Relaxed crystal structures

SrAuSn2 (Cmcm), relaxed in r2SCAN:
{"group": "Cmcm", "cell": {"a": 4.701, "b": 20.276, "c": 4.641}, "sites": [["Sr", "4c", 0, 0.1071, 0.25], ["Au", "4c", 0, 0.3286, 0.25], ["Sn", "4c", 0, 0.4605, 0.25], ["Sn", "4c", 0, 0.7504, 0.25]]}

CsKAuSn (I-42m), relaxed in r2SCAN:
{"group": "I-42m", "cell": {"a": 14.536, "c": 7.318}, "sites": [["Sn", "8i", 0.0737, 0.0737, 0.1359], ["K", "8i", 0.1305, 0.1305, 0.601], ["Cs", "8f", 0.3327, 0, 0], ["Au", "8g", 0.3157, 0, 0.5]]}

Rb3Au3Sn2 (R-3m), relaxed in r2SCAN:
{"group": "R-3m", "cell": {"a": 8.845, "c": 13.718}, "sites": [["Sn", "6c", 0, 0, 0.1058], ["Au", "9d", 0.5, 0, 0.5], ["Rb", "9e", 0.5, 0, 0]]}

K4AuTlSn3 (Cc), relaxed in r2SCAN:
{"group": "Cc", "cell": {"a": 14.899, "b": 6.821, "c": 16.372, "beta": 124.61}, "sites": [["Au", "4a", 0, 0.8932, 0.25], ["Sn", "4a", 0.1265, 0.5394, 0.3233], ["Sn", "4a", 0.8768, 0.5376, 0.1958], ["Tl", "4a", -0.0021, 0.2538, 0.365], ["Sn", "4a", 1.003, 0.2524, 0.166], ["K", "4a", 0.2483, -0.0017, 0.4342], ["K", "4a", 0.7471, -0.0082, 0.0845], ["K", "4a", 0.8941, 0.8254, 0.3848], ["K", "4a", 0.1156, 0.8377, 0.1346]]}

K4AuTlSn3 (Cc), relaxed in r2SCAN:
{"group": "Cc", "cell": {"a": 15.298, "b": 6.758, "c": 15.119, "beta": 123.23}, "sites": [["Au", "4a", 0, -0.022, 0.25], ["Tl", "4a", 0.1399, 0.6314, 0.2946], ["Sn", "4a", 0.8943, 0.6217, 0.2132], ["Sn", "4a", 0.0386, 0.328, 0.3665], ["Sn", "4a", 0.9861, 0.3281, 0.1389], ["K", "4a", 0.2544, 0.1397, 0.3514], ["K", "4a", 0.7624, 0.1456, 0.1476], ["K", "4a", 0.1073, 0.8131, 0.4962], ["K", "4a", 0.9164, 0.8173, 1.0076]]}

Cs4AuTlSn3 (Cc), relaxed in r2SCAN:
{"group": "Cc", "cell": {"a": 16.673, "b": 6.886, "c": 16.401, "beta": 123.32}, "sites": [["Au", "4a", 0.001, 0.9879, 0.25], ["Tl", "4a", 0.1287, 0.6394, 0.2887], ["Sn", "4a", 0.906, 0.6325, 0.2187], ["Sn", "4a", 0.0379, 0.3375, 0.3574], ["Sn", "4a", 0.9862, 0.338, 0.1474], ["Cs", "4a", 0.2569, 0.1474, 0.3509], ["Cs", "4a", 0.7619, 0.1501, 0.1484], ["Cs", "4a", 0.1083, 0.8221, 0.5001], ["Cs", "4a", 0.9138, 0.8229, 0.0027]]}
